Relaxed surfaces of BaSi2O5 (Pnma)

Miller indices refer to the conventional cell with roughly a = 13.5 Å, b = 7.7 Å, c = 4.6 Å. A slab's termination, or an adsorbate's site, needn't be the most stable one. Unless it was free, the lattice is the bulk crystal's, which may come from another functional.

A (230) slab (20 Ba, 100 O and 40 Si atoms), relaxed in r2SCAN with the first 88 atoms held:
160
Lattice="4.6331 0 0 0 43.4876 0 0 0 30.5519" pbc="T T F"
O 3.031 1.56 12.214
Si 2.955 10.222 12.21
O 3.919 23.304 12.214
Si 3.995 31.966 12.21
O 3.53 11.684 12.361
O 3.42 33.428 12.361
O 3.919 8.968 12.636
O 3.031 30.712 12.636
O 2.107 15.407 12.7
O 1.213 21.58 12.731
O 0.209 37.151 12.7
O 1.104 43.324 12.731
O 3.42 19.181 13.02
O 3.53 40.925 13.02
O 4.424 3.61 13.051
O 1.602 10.049 13.116
O 2.526 25.354 13.051
O 0.715 31.793 13.116
O 1.213 7.333 13.39
O 1.104 29.077 13.39
Si 0.639 8.796 13.542
O 0.715 17.457 13.538
Si 1.678 30.539 13.542
O 1.602 39.201 13.538
Ba 0.997 12.806 13.685
Ba 1.32 34.55 13.685
Si 1.678 16.236 14.049
Si 0.639 37.98 14.049
Si 3.995 18.186 14.102
Si 2.955 39.93 14.102
Ba 3.313 21.616 14.466
Ba 3.636 43.36 14.466
Si 3.995 3.883 14.61
O 3.031 16.965 14.614
Si 2.955 25.626 14.61
O 3.919 38.709 14.614
O 3.42 5.345 14.762
O 3.53 27.089 14.762
O 3.031 2.629 15.036
O 3.919 24.373 15.036
O 0.209 9.068 15.101
O 1.104 15.241 15.131
O 2.107 30.812 15.101
O 1.213 36.984 15.131
O 3.53 12.842 15.421
O 3.42 34.586 15.421
O 0.715 3.71 15.516
O 4.424 19.015 15.451
O 1.602 25.454 15.516
O 2.526 40.758 15.451
O 1.104 0.994 15.79
O 1.213 22.738 15.79
Si 1.678 2.456 15.942
O 1.602 11.118 15.938
Si 0.639 24.2 15.942
O 0.715 32.862 15.938
Ba 1.32 6.467 16.086
Ba 0.997 28.211 16.086
Si 0.639 9.897 16.45
Si 1.678 31.64 16.45
Si 2.955 11.847 16.503
Si 3.995 33.591 16.503
Ba 3.636 15.277 16.867
Ba 3.313 37.02 16.867
O 3.919 10.626 17.014
Si 3.995 19.287 17.01
O 3.031 32.37 17.014
Si 2.955 41.031 17.01
O 3.42 20.75 17.162
O 3.53 42.493 17.162
O 3.031 18.033 17.436
O 3.919 39.777 17.436
O 2.107 2.729 17.501
O 1.213 8.902 17.532
O 0.209 24.473 17.501
O 1.104 30.645 17.532
O 3.42 6.503 17.821
O 3.53 28.247 17.821
O 2.526 12.675 17.851
O 0.715 19.115 17.916
O 4.424 34.419 17.851
O 1.602 40.859 17.916
O 1.104 16.399 18.19
O 1.213 38.143 18.19
O 0.715 4.779 18.338
Si 1.678 17.861 18.342
O 1.602 26.523 18.338
Si 0.639 39.605 18.342
O 0.309 6.077 8.128
O 3.555 10.367 8.4
O 1.679 8.382 8.687
Ba 1.298 4.058 9.203
Si 0.682 7.187 9.213
Si 2.963 9.171 9.254
O 4.003 8.029 9.789
Ba 4.033 12.249 9.777
O 4.003 18.146 9.801
O 3.574 39.75 10.09
O 4.021 36.987 10.219
Si 4.545 16.828 10.321
Si 3.14 38.298 10.307
O 2.079 43.324 10.309
O 1.45 16.46 10.38
O 0.213 21.565 10.362
O 1.261 6.347 10.488
O 3.523 3.764 10.596
O 1.749 13.73 10.627
O 2.494 9.985 10.67
O 3.759 15.482 10.686
O 1.637 38.008 10.688
Ba 2.647 20.258 10.774
O 3.565 25.687 10.795
O 0.755 2.042 11.126
Si 2.185 15.164 11.101
O 1.639 23.73 11.105
O 1.353 35.311 11.208
Si 0.705 36.705 11.19
Ba 1.091 41.176 11.228
Si 1.725 0.748 11.55
Si 0.608 22.534 11.582
Si 4.033 2.734 11.711
Si 2.945 24.517 11.657
Ba 3.411 6.273 12.056
Ba 3.648 27.697 12.214
Ba 0.985 0.386 18.338
Ba 1.222 21.81 18.496
Si 0.6 25.348 18.841
Si 1.688 3.566 18.895
Si 4.025 5.549 18.97
Si 2.908 27.334 19.001
Ba 3.542 30.395 19.323
O 3.28 36.26 19.344
O 2.994 4.352 19.447
O 3.878 26.041 19.426
Si 3.928 34.865 19.362
Si 2.448 12.919 19.45
O 1.069 2.396 19.757
Ba 1.986 7.825 19.778
O 0.874 12.601 19.866
O 2.884 14.352 19.925
O 2.14 18.098 19.882
O 2.996 33.563 19.864
O 1.11 24.319 19.956
O 3.372 21.736 20.064
O 4.42 6.518 20.19
Si 0.088 11.255 20.231
O 3.183 11.623 20.172
O 2.555 28.247 20.242
Si 1.493 33.272 20.245
O 0.612 34.583 20.333
O 1.059 31.821 20.462
O 0.63 9.937 20.751
Ba 0.6 15.834 20.775
O 0.63 20.054 20.763
Si 1.67 18.912 21.298
Si 3.951 20.896 21.338
Ba 3.335 24.025 21.349
O 2.954 19.701 21.865
O 1.078 17.716 22.152
O 4.324 22.006 22.424
